Relaxed structures from a DFT study of Cl substituting for Al at the coincidence interface of Al3Sc(111) with Si-terminated 3C-SiC(111)

They can include metastable forms and reference structures, such as a clean host or a free molecule. Learned potentials proposed many of the starting structures, and made any amorphous part.

A periodic cell (Al71C52ClSc24Si52), relaxed in r2SCAN with the first 42 atoms held:
200
Lattice="11.5584 0 0 -5.7792 10.0099 0 -5.7792 3.3366 24.418" pbc="T T T"
Si -1.353 5.386 20.948
Si -3.546 7.731 20.938
Si -0.467 8.432 20.938
Si -5.741 10.021 20.948
Si -2.613 10.748 20.938
Si 0.468 11.504 20.948
Si 0.934 3.042 20.951
Si 4.047 3.822 20.981
Si -4.425 4.646 20.951
Si 1.764 6.127 20.981
Si -6.657 6.952 20.981
Si 2.645 9.213 20.951
Si -7.988 12.307 20.989
C -3.136 5.917 21.523
C -0.034 6.62 21.521
C -5.331 8.262 21.521
C -2.209 8.97 21.458
C 0.899 9.693 21.523
C -4.389 11.3 21.523
C -1.26 12.028 21.521
C -0.912 3.6 21.637
C 2.263 4.311 21.634
C -6.189 5.163 21.634
C 3.079 7.427 21.634
C -7.508 10.533 21.637
C -9.764 12.778 21.637
Sc -5.177 3.928 23.545
Al -2.055 3.921 23.535
Sc 0.688 4.052 23.545
Al -0.542 6.639 23.52
Al -5.061 8.692 23.52
Sc -7.916 8.92 23.545
Al -6.658 11.362 23.535
Al -9.471 11.628 23.535
Al -1.023 11.58 23.52
Al 3.391 4.073 23.639
Al -6.547 6.259 23.639
Al -3.393 6.317 23.55
Al 2.309 6.569 23.639
Al 0.681 9.271 23.55
Al -3.914 11.323 23.55
Sc -2.209 8.97 23.655
Al 2.151 1.403 1.448
Al 5.036 1.479 1.442
Al -0.745 1.407 1.52
Al 7.856 1.459 1.52
Sc 0.727 3.877 1.455
Al -2.179 4.003 1.524
Al 3.623 3.962 1.521
Sc 6.508 4.04 1.458
Al -0.762 6.43 1.458
Al 2.1 6.414 1.526
Al -3.618 6.503 1.468
Al 4.988 6.503 1.529
Al -5.129 8.967 1.454
Sc -2.208 8.962 1.494
Al 0.627 8.97 1.466
Sc 3.477 8.96 1.468
Al 0.709 2.258 3.817
Sc 3.583 2.27 3.814
Al 6.444 2.285 3.824
Sc 9.35 2.287 3.814
Al 7.921 4.812 3.846
Sc 0.662 7.278 3.839
Sc 6.466 7.299 3.846
Al -0.765 4.791 3.852
Al 2.131 4.77 3.873
Al 5.027 4.795 3.878
Al -2.208 7.267 3.864
Al 3.556 7.274 3.878
Al -3.654 9.789 3.853
Al -0.762 9.788 3.853
Al 2.112 9.784 3.853
Al 4.995 9.78 3.863
Al -0.653 3.077 6.051
Al 7.799 3.064 6.053
Al 2.154 3.127 6.222
Al 4.997 3.114 6.236
Al 0.661 5.621 6.246
Al 6.465 5.611 6.25
Al -3.648 8.123 6.234
Al -0.782 8.11 6.225
Al 2.125 8.107 6.226
Al 5.027 8.119 6.232
Sc -5.064 10.625 6.234
Al -2.201 10.636 6.221
Sc 0.663 10.596 6.238
Al 3.576 10.627 6.19
Sc -2.225 5.587 6.33
Sc 3.569 5.625 6.282
Cl -2.267 3.756 8.315
Al 7.813 1.248 8.546
Al -0.641 1.335 8.518
Al 2.173 1.514 8.635
Al 5.006 1.451 8.622
Sc 6.525 3.903 8.583
Sc 0.57 4.005 8.574
Al 3.569 3.967 8.641
Al 0.684 8.893 8.646
Al -5.075 8.973 8.634
Sc -2.215 8.988 8.584
Sc 3.622 8.963 8.572
Al 2.126 6.456 8.655
Al 5.018 6.457 8.659
Al -3.738 6.565 8.692
Al -0.763 6.554 8.671
Sc -2.211 2.398 10.561
Al 6.549 2.186 10.943
Sc 3.672 2.312 11.037
Al 0.641 2.463 10.992
Al 4.97 4.81 10.971
Al -0.943 4.891 11.005
Al 2.134 4.851 10.961
Al -2.334 7.34 10.986
Al 3.588 7.275 10.976
Al -0.698 9.75 10.963
Al 2.261 9.766 11.005
Al -3.615 9.941 10.968
Al -6.481 9.98 10.952
Al -3.794 4.792 11.072
Sc 0.627 7.243 11.094
Sc -5.161 7.45 11.089
Si -2.214 2.312 13.343
Si 4.014 3.875 13.44
Si 1.819 6.141 13.45
Si 4.868 6.904 13.449
Si -3.467 7.658 13.439
Si -0.441 8.558 13.438
Si -5.808 9.97 13.438
Si -2.726 10.736 13.425
Si 0.454 11.599 13.447
Si 0.881 3.038 13.45
Si -4.398 4.625 13.473
Si -1.27 5.375 13.463
Si 2.647 9.262 13.453
C 4.417 2.051 14.005
C 0.037 6.715 14.013
C -5.302 8.167 13.999
C 7.567 2.834 14.096
C -0.863 3.584 14.093
C 2.232 4.35 14.063
C 5.349 5.131 14.073
C -3.046 5.894 14.094
C 3.117 7.443 14.072
C -2.213 8.985 14.069
C 0.883 9.802 14.083
C -7.561 10.509 14.078
C -4.471 11.25 14.075
Si 0.029 6.694 15.945
Si -5.311 8.182 15.937
Si -1.346 12.059 15.939
Si -3.987 2.814 15.965
Si -0.879 3.586 15.963
Si 2.228 4.362 15.962
Si 5.343 5.119 15.968
Si -3.077 5.888 15.973
Si 3.132 7.44 15.968
Si -2.21 8.98 15.961
Si 0.901 9.773 15.968
Si -7.545 10.519 15.955
Si -4.455 11.274 15.962
C -3.993 9.478 16.546
C 2.664 2.562 16.554
C 5.776 3.32 16.56
C -2.656 4.093 16.579
C 0.456 4.889 16.558
C 3.567 5.639 16.573
C -4.873 6.395 16.558
C -1.752 7.186 16.552
C 1.358 7.965 16.561
C -7.083 8.712 16.555
C -0.884 10.27 16.55
C 2.243 11.032 16.577
C -6.217 11.803 16.574
Si -1.766 7.18 18.447
Si -3.987 9.489 18.444
Si -0.875 10.256 18.446
Si 2.681 2.559 18.456
Si 5.786 3.31 18.457
Si -2.657 4.089 18.463
Si 0.447 4.882 18.457
Si 3.569 5.637 18.47
Si -4.879 6.407 18.458
Si 1.349 7.947 18.459
Si -7.081 8.721 18.456
Si 2.246 11.028 18.463
Si -6.216 11.803 18.461
C -3.553 7.689 19.035
C -0.424 8.454 19.036
C -2.651 10.779 19.034
C 0.891 3.09 19.062
C 4.017 3.843 19.08
C -4.444 4.59 19.064
C -1.339 5.374 19.053
C 1.793 6.147 19.08
C -6.659 6.921 19.079
C 2.705 9.23 19.064
C -5.761 10.02 19.053
C 0.474 11.527 19.053
C -7.988 12.31 19.091

A periodic cell (Al71C52ClSc24Si52), relaxed in r2SCAN with the first 42 atoms held:
200
Lattice="11.5584 0 0 -5.7792 10.0099 0 -5.7792 3.3366 24.418" pbc="T T T"
Si -1.353 5.386 20.948
Si -3.546 7.731 20.938
Si -0.467 8.432 20.938
Si -5.741 10.021 20.948
Si -2.613 10.748 20.938
Si 0.468 11.504 20.948
Si 0.934 3.042 20.951
Si 4.047 3.822 20.981
Si -4.425 4.646 20.951
Si 1.764 6.127 20.981
Si -6.657 6.952 20.981
Si 2.645 9.213 20.951
Si -7.988 12.307 20.989
C -3.136 5.917 21.523
C -0.034 6.62 21.521
C -5.331 8.262 21.521
C -2.209 8.97 21.458
C 0.899 9.693 21.523
C -4.389 11.3 21.523
C -1.26 12.028 21.521
C -0.912 3.6 21.637
C 2.263 4.311 21.634
C -6.189 5.163 21.634
C 3.079 7.427 21.634
C -7.508 10.533 21.637
C -9.764 12.778 21.637
Sc -5.177 3.928 23.545
Al -2.055 3.921 23.535
Sc 0.688 4.052 23.545
Al -0.542 6.639 23.52
Al -5.061 8.692 23.52
Sc -7.916 8.92 23.545
Al -6.658 11.362 23.535
Al -9.471 11.628 23.535
Al -1.023 11.58 23.52
Al 3.391 4.073 23.639
Al -6.547 6.259 23.639
Al -3.393 6.317 23.55
Al 2.309 6.569 23.639
Al 0.681 9.271 23.55
Al -3.914 11.323 23.55
Sc -2.209 8.97 23.655
Al 5.032 1.501 1.445
Al -0.764 6.452 1.448
Al -5.136 8.993 1.448
Al -0.756 1.431 1.518
Al 2.139 1.427 1.454
Al 7.845 1.48 1.519
Sc 0.716 3.895 1.462
Al -2.19 4.022 1.52
Al 3.613 3.979 1.517
Sc 6.5 4.062 1.46
Al 2.09 6.437 1.513
Al -3.628 6.525 1.455
Al 4.981 6.527 1.514
Sc -2.212 8.985 1.489
Al 0.62 8.991 1.456
Sc 3.467 8.985 1.46
Al 0.67 2.307 3.839
Sc 3.568 2.316 3.819
Sc 9.324 2.325 3.811
Al -0.777 4.821 3.844
Al 2.118 4.812 3.844
Al 7.886 4.846 3.845
Al -2.219 7.33 3.844
Sc 0.663 7.324 3.825
Sc 6.454 7.35 3.81
Al -3.668 9.837 3.844
Al 2.095 9.834 3.846
Al 6.444 2.334 3.85
Al 5 4.846 3.86
Al 3.546 7.318 3.853
Al -0.771 9.834 3.851
Al 4.977 9.818 3.854
Al -0.8 3.182 6.173
Al 2.087 3.173 6.197
Al 4.982 3.185 6.231
Al 7.859 3.177 6.186
Sc -2.261 5.696 6.219
Al 0.622 5.67 6.201
Sc 3.517 5.659 6.231
Al 6.411 5.701 6.228
Al -3.68 8.186 6.203
Al -0.788 8.168 6.216
Al 2.135 8.159 6.235
Al 5.005 8.18 6.188
Sc -5.11 10.684 6.225
Al -2.23 10.683 6.211
Sc 0.65 10.661 6.237
Al 3.549 10.674 6.184
Al 7.865 1.478 8.525
Al -0.794 1.56 8.503
Al -2.291 4.038 8.504
Al 4.983 1.484 8.609
Al 2.105 1.56 8.628
Al 3.486 3.95 8.575
Sc 6.378 3.976 8.593
Sc 0.599 4.064 8.568
Al -3.683 6.538 8.629
Al -0.86 6.525 8.609
Al 1.942 6.529 8.576
Sc -2.25 9.025 8.569
Al 0.666 9.003 8.637
Sc 3.611 9.018 8.589
Al -5.062 9.171 8.644
Cl 4.786 6.763 9.332
Sc -2.272 2.39 10.712
Al -0.979 4.897 10.932
Al 2.144 4.958 10.933
Al 6.465 2.207 10.957
Sc 3.61 2.398 10.984
Al 0.627 2.509 10.991
Al -3.844 4.84 10.973
Sc 0.601 7.289 10.992
Al -2.342 7.376 10.976
Al -0.743 9.793 10.963
Al 2.19 9.859 10.986
Al -3.608 10.009 10.983
Al -6.523 10.059 10.951
Al 5.018 4.755 11.21
Sc -5.164 7.596 11.186
Al 3.451 7.519 11.288
Si -2.194 2.28 13.403
Si -1.271 5.326 13.446
Si 1.793 6.112 13.433
Si -3.43 7.62 13.436
Si -0.426 8.519 13.426
Si -5.788 9.954 13.427
Si -2.702 10.718 13.427
Si 0.897 3.011 13.451
Si 4.022 3.815 13.469
Si -4.38 4.585 13.456
Si 4.872 6.845 13.46
Si 2.669 9.251 13.452
Si 0.465 11.569 13.46
C 4.435 2.01 14.045
C 0.028 6.676 14.019
C -5.288 8.127 13.953
C 7.575 2.808 14.109
C -0.845 3.557 14.108
C 2.241 4.325 14.064
C 5.36 5.091 14.087
C -3.038 5.853 14.084
C 3.12 7.405 14.064
C -2.195 8.959 14.069
C 0.9 9.769 14.079
C -7.537 10.477 14.098
C -4.454 11.224 14.076
Si 0.029 6.667 15.945
Si -5.302 8.158 15.923
Si -3.981 2.795 15.976
Si -0.866 3.567 15.973
Si 2.234 4.342 15.965
Si 5.352 5.093 15.979
Si -3.069 5.861 15.968
Si 3.136 7.414 15.967
Si -2.2 8.958 15.959
Si 0.912 9.748 15.968
Si -7.531 10.495 15.967
Si -4.445 11.255 15.962
Si -1.335 12.031 15.958
C -3.988 9.456 16.538
C 2.67 2.543 16.56
C 5.784 3.3 16.573
C -2.647 4.073 16.583
C 0.464 4.871 16.565
C 3.574 5.619 16.575
C -4.865 6.376 16.553
C -1.751 7.164 16.552
C 1.364 7.941 16.558
C -7.074 8.686 16.551
C -0.873 10.244 16.558
C 2.252 11.011 16.579
C -6.207 11.783 16.58
Si -1.764 7.167 18.447
Si -3.984 9.475 18.441
Si -0.869 10.24 18.449
Si 2.684 2.547 18.459
Si 5.791 3.299 18.465
Si -2.652 4.078 18.466
Si 0.452 4.871 18.46
Si 3.573 5.625 18.473
Si -4.874 6.397 18.457
Si 1.353 7.934 18.459
Si -7.074 8.705 18.454
Si 2.251 11.015 18.464
Si -6.21 11.792 18.464
C -3.55 7.679 19.034
C -0.42 8.441 19.037
C -2.648 10.768 19.032
C 0.895 3.08 19.065
C 4.02 3.833 19.082
C -4.44 4.583 19.065
C -1.336 5.365 19.055
C 1.797 6.137 19.082
C -6.655 6.91 19.079
C 2.71 9.218 19.062
C -5.758 10.009 19.052
C 0.478 11.516 19.056
C -7.984 12.3 19.092

A slab (Al71C52ClSc24Si52), relaxed in r2SCAN with the first 42 atoms held:
200
Lattice="11.5584 0 0 -5.7792 10.0099 0 0 0 35.03" pbc="T T F"
Si 0.038 0.011 13.966
Si 3.166 0.738 13.956
Si 6.247 1.494 13.966
Si 9.35 2.297 14.007
Si 0.934 3.042 13.97
Si 4.047 3.822 13.999
Si 7.133 4.646 13.97
Si -1.353 5.386 13.966
Si 1.764 6.127 13.999
Si 4.901 6.952 13.999
Si -3.546 7.731 13.956
Si -0.467 8.432 13.956
Si 2.645 9.213 13.97
C 1.39 1.29 14.541
C 4.519 2.018 14.539
C -3.136 5.917 14.541
C -0.034 6.62 14.539
C 6.227 8.263 14.539
C -2.209 8.97 14.476
C 0.899 9.693 14.541
C 9.83 0.523 14.655
C 7.574 2.768 14.655
C -0.912 3.6 14.655
C 2.263 4.312 14.652
C 5.369 5.163 14.652
C 3.079 7.427 14.652
Al 4.756 1.57 16.538
Al -0.542 6.639 16.538
Al 6.497 8.692 16.538
Al 1.865 1.313 16.568
Al 10.68 1.352 16.554
Al 7.867 1.618 16.554
Al -2.055 3.921 16.554
Sc 6.381 3.928 16.563
Sc 0.688 4.052 16.563
Al -3.393 6.317 16.568
Sc 3.642 8.921 16.563
Al 0.681 9.271 16.568
Al 3.391 4.073 16.657
Al 5.011 6.259 16.657
Al 2.309 6.569 16.657
Sc -2.209 8.97 16.673
Cl -1.318 5.368 4.435
Si 3.123 0.758 6.498
Si 6.237 1.523 6.496
Si 9.356 2.299 6.506
Si 0.902 3.075 6.504
Si 4.011 3.842 6.5
Si 7.126 4.598 6.503
Si -1.321 5.376 6.506
Si 1.79 6.155 6.502
Si 4.908 6.91 6.501
Si -3.54 7.68 6.496
Si -0.437 8.452 6.498
Si 2.687 9.227 6.498
Si -5.761 9.995 6.502
C 9.799 0.503 7.079
C 1.345 1.279 7.077
C 4.457 2.045 7.072
C 7.575 2.803 7.075
C -0.879 3.6 7.085
C 2.234 4.361 7.079
C 5.352 5.116 7.082
C -3.086 5.881 7.078
C 0.001 6.651 7.079
C 3.132 7.431 7.08
C 6.24 8.197 7.076
C -2.213 8.972 7.071
C 0.903 9.733 7.072
Si 9.798 0.502 8.979
Si 1.347 1.278 8.978
Si 4.459 2.041 8.976
Si 7.573 2.804 8.978
Si -0.877 3.584 8.985
Si 2.234 4.358 8.982
Si 5.348 5.115 8.983
Si -3.103 5.888 8.981
Si 0.013 6.663 8.982
Si 3.133 7.429 8.982
Si 6.239 8.201 8.978
Si -2.211 8.972 8.973
Si 0.906 9.736 8.975
C 4.908 0.243 9.569
C 8.023 1.008 9.581
C -0.433 1.794 9.582
C 2.68 2.564 9.582
C 5.793 3.318 9.584
C 8.898 4.088 9.586
C 0.456 4.869 9.589
C 3.573 5.633 9.591
C 6.678 6.399 9.582
C -1.769 7.173 9.574
C 1.355 7.938 9.581
C 4.465 8.714 9.585
C -3.988 9.49 9.571
Si 4.91 0.235 11.463
Si 8.024 1.012 11.476
Si -0.434 1.792 11.477
Si 2.688 2.557 11.479
Si 5.795 3.309 11.48
Si 8.9 4.087 11.479
Si 0.447 4.87 11.482
Si 3.571 5.633 11.489
Si 6.678 6.408 11.479
Si -1.775 7.174 11.466
Si 1.347 7.936 11.479
Si 4.472 8.721 11.48
Si -3.982 9.493 11.465
C 0.017 0.01 12.07
C 3.135 0.768 12.054
C 6.256 1.513 12.07
C 9.349 2.296 12.103
C 0.894 3.083 12.084
C 4.023 3.842 12.098
C 7.117 4.591 12.084
C -1.341 5.368 12.071
C 1.794 6.138 12.099
C 4.897 6.921 12.098
C -3.556 7.69 12.055
C -0.425 8.444 12.054
C 2.701 9.226 12.083
Al 0.628 2.307 18.893
Sc 3.476 2.301 18.898
Al 6.431 2.31 18.887
Sc 9.351 2.297 18.922
Al 7.925 4.747 18.893
Al -0.738 4.821 18.888
Sc 6.507 7.218 18.899
Sc 0.731 7.384 18.894
Al 2.162 9.848 18.892
Al 5.022 9.773 18.887
Al -0.786 9.853 18.948
Al 2.079 4.806 18.961
Al 5.034 4.755 18.961
Al -2.154 7.3 18.95
Al 3.601 7.34 18.96
Al -3.683 9.761 18.95
Sc 6.464 0.645 21.247
Sc 0.667 0.622 21.252
Al 3.557 0.627 21.292
Al 9.354 0.622 21.281
Al -0.757 3.138 21.276
Al 2.104 3.136 21.28
Al 5.005 3.128 21.289
Al 7.897 3.135 21.275
Sc -2.2 5.627 21.25
Al 0.685 5.647 21.285
Sc 3.574 5.636 21.27
Al 6.466 5.617 21.284
Al -3.647 8.125 21.295
Al 5.027 8.128 21.296
Al -0.759 8.152 21.287
Al 2.142 8.153 21.281
Al -0.755 1.454 23.645
Al 2.119 1.459 23.646
Al 5.012 1.467 23.647
Al 7.901 1.471 23.631
Al -2.203 3.96 23.624
Al 3.569 3.965 23.644
Al -0.756 6.471 23.627
Al 2.138 6.466 23.648
Al 0.676 8.977 23.634
Sc 0.684 3.964 23.654
Sc 6.461 3.969 23.653
Al -3.649 6.468 23.662
Al 5.022 6.473 23.659
Al -5.1 8.965 23.66
Sc -2.211 8.972 23.661
Sc 3.567 8.975 23.654
Sc 9.35 2.3 25.947
Sc 0.68 7.305 25.945
Sc 3.566 2.301 25.975
Al 6.459 2.342 26.048
Al -0.732 4.784 26.029
Al 7.903 4.776 26.035
Al -2.187 7.318 26.037
Al 2.12 9.81 26.029
Al 0.681 2.321 26.063
Al 2.107 4.79 26.061
Al 5.029 4.802 26.051
Al 3.564 7.339 26.057
Sc 6.461 7.303 26.057
Al -3.649 9.795 26.055
Al -0.801 9.787 26.051
Al 4.984 9.797 26.056
Sc 6.45 0.637 28.332
Sc -2.153 5.603 28.332
Sc 0.674 0.588 28.366
Al 6.544 5.453 28.426
Sc 3.607 5.662 28.363
Al -3.453 8.157 28.427
Al 3.575 0.633 28.51
Al 9.304 0.674 28.463
Al -0.701 3.12 28.479
Al 2.122 3.137 28.515
Al 5.015 3.129 28.508
Al 7.918 3.112 28.497
Al 0.726 5.59 28.48
Al -0.739 8.138 28.495
Al 2.063 8.157 28.459

A slab (Al71C52ClSc24Si52, net moment 1 μB), relaxed in r2SCAN with the first 42 atoms held:
200
Lattice="11.5584 0 0 -5.7792 10.0099 0 0 0 35.03" pbc="T T F"
Si 0.038 0.011 13.966
Si 3.166 0.738 13.956
Si 6.247 1.494 13.966
Si 9.35 2.297 14.007
Si 0.934 3.042 13.97
Si 4.047 3.822 13.999
Si 7.133 4.646 13.97
Si -1.353 5.386 13.966
Si 1.764 6.127 13.999
Si 4.901 6.952 13.999
Si -3.546 7.731 13.956
Si -0.467 8.432 13.956
Si 2.645 9.213 13.97
C 1.39 1.29 14.541
C 4.519 2.018 14.539
C -3.136 5.917 14.541
C -0.034 6.62 14.539
C 6.227 8.263 14.539
C -2.209 8.97 14.476
C 0.899 9.693 14.541
C 9.83 0.523 14.655
C 7.574 2.768 14.655
C -0.912 3.6 14.655
C 2.263 4.312 14.652
C 5.369 5.163 14.652
C 3.079 7.427 14.652
Al 4.756 1.57 16.538
Al -0.542 6.639 16.538
Al 6.497 8.692 16.538
Al 1.865 1.313 16.568
Al 10.68 1.352 16.554
Al 7.867 1.618 16.554
Al -2.055 3.921 16.554
Sc 6.381 3.928 16.563
Sc 0.688 4.052 16.563
Al -3.393 6.317 16.568
Sc 3.642 8.921 16.563
Al 0.681 9.271 16.568
Al 3.391 4.073 16.657
Al 5.011 6.259 16.657
Al 2.309 6.569 16.657
Sc -2.209 8.97 16.673
Si 3.124 0.758 6.498
Si 6.238 1.525 6.497
Si 9.356 2.296 6.506
Si 0.903 3.071 6.503
Si 4.009 3.841 6.501
Si 7.128 4.599 6.502
Si -1.32 5.377 6.503
Si 1.789 6.153 6.501
Si 4.908 6.91 6.501
Si -3.543 7.683 6.499
Si -0.434 8.456 6.501
Si 2.686 9.226 6.498
Si -5.762 9.995 6.501
C 9.798 0.501 7.078
C 1.346 1.277 7.077
C 4.457 2.045 7.073
C 7.576 2.803 7.077
C -0.875 3.586 7.082
C 2.233 4.359 7.08
C 5.352 5.114 7.08
C -3.101 5.888 7.077
C 0.011 6.665 7.079
C 3.132 7.429 7.077
C 6.238 8.199 7.076
C -2.212 8.973 7.072
C 0.904 9.736 7.073
Si 9.798 0.502 8.98
Si 1.347 1.277 8.979
Si 4.459 2.041 8.976
Si 7.573 2.804 8.979
Si -0.878 3.586 8.982
Si 2.235 4.358 8.983
Si 5.348 5.115 8.982
Si -3.103 5.889 8.979
Si 0.012 6.664 8.98
Si 3.133 7.429 8.981
Si 6.239 8.201 8.978
Si -2.21 8.972 8.973
Si 0.907 9.736 8.976
C 4.908 0.243 9.569
C 8.023 1.008 9.582
C -0.432 1.793 9.583
C 2.68 2.564 9.582
C 5.793 3.318 9.584
C 8.898 4.089 9.583
C 0.456 4.87 9.586
C 3.573 5.633 9.59
C 6.675 6.399 9.584
C -1.769 7.172 9.572
C 1.357 7.939 9.583
C 4.465 8.714 9.584
C -3.988 9.489 9.571
Si 4.91 0.235 11.464
Si 8.024 1.012 11.477
Si -0.434 1.792 11.477
Si 2.688 2.557 11.479
Si 5.795 3.309 11.48
Si 8.9 4.087 11.478
Si 0.447 4.87 11.481
Si 3.571 5.634 11.489
Si 6.677 6.408 11.48
Si -1.775 7.173 11.465
Si 1.348 7.937 11.479
Si 4.471 8.721 11.48
Si -3.982 9.493 11.465
C 0.017 0.01 12.07
C 3.135 0.768 12.054
C 6.256 1.513 12.07
C 9.35 2.297 12.102
C 0.894 3.084 12.084
C 4.023 3.842 12.098
C 7.117 4.591 12.084
C -1.341 5.368 12.071
C 1.794 6.138 12.099
C 4.897 6.921 12.099
C -3.556 7.69 12.055
C -0.425 8.444 12.054
C 2.701 9.226 12.084
Al 0.627 2.307 18.893
Sc 3.476 2.301 18.896
Al 6.431 2.311 18.886
Sc 9.351 2.298 18.927
Al 7.928 4.748 18.892
Al -0.738 4.821 18.888
Sc 6.507 7.218 18.899
Sc 0.732 7.385 18.892
Al 2.163 9.848 18.891
Al 5.023 9.774 18.887
Al -0.786 9.853 18.947
Al 2.08 4.807 18.959
Al 5.035 4.755 18.96
Al -2.153 7.3 18.95
Al 3.602 7.341 18.96
Al -3.683 9.761 18.951
Sc 6.464 0.65 21.241
Sc 0.664 0.623 21.257
Al 3.556 0.627 21.288
Al 9.355 0.625 21.286
Al -0.758 3.137 21.28
Al 2.105 3.136 21.277
Al 5.005 3.128 21.29
Al 7.9 3.134 21.282
Sc -2.199 5.626 21.253
Al 0.689 5.648 21.28
Sc 3.576 5.636 21.267
Al 6.468 5.618 21.286
Al -3.649 8.125 21.293
Al 5.027 8.129 21.297
Al -0.761 8.156 21.278
Al 2.142 8.155 21.281
Al 2.124 1.464 23.644
Al 5.015 1.466 23.642
Al 7.911 1.474 23.639
Al -2.195 3.955 23.643
Sc 0.691 3.97 23.643
Al 3.576 3.967 23.642
Al -0.754 6.477 23.614
Al 2.143 6.469 23.639
Al 0.674 8.987 23.619
Al -0.751 1.455 23.663
Sc 6.465 3.969 23.656
Al -3.648 6.466 23.661
Al 5.025 6.474 23.657
Al -5.098 8.965 23.664
Sc -2.215 8.971 23.653
Sc 3.573 8.978 23.659
Sc 0.669 7.313 25.919
Al 0.709 2.328 26.038
Sc 3.582 2.307 25.974
Al 6.479 2.338 26.047
Sc 9.38 2.266 26.023
Al -0.732 4.8 26.007
Al 7.91 4.768 26.042
Al -2.19 7.325 26.024
Al -0.817 9.79 26.033
Al 2.086 9.797 25.986
Al 2.106 4.799 26.057
Al 5.036 4.803 26.052
Al 3.558 7.349 26.057
Sc 6.464 7.292 26.055
Al -3.658 9.802 26.055
Al 4.991 9.778 26.082
Sc 6.428 0.641 28.306
Sc -2.161 5.636 28.327
Sc 0.672 0.645 28.409
Al -0.639 3.269 28.358
Al 6.548 5.454 28.44
Sc 3.617 5.686 28.354
Al 1.998 8.147 28.431
Al -3.466 8.179 28.397
Al 3.582 0.644 28.499
Al 9.203 0.564 28.458
Al 5.01 3.145 28.52
Al 7.938 3.102 28.536
Al 2.147 3.179 28.507
Al 0.74 5.642 28.47
Al -0.762 8.161 28.474
Cl 10.649 0.174 30.253
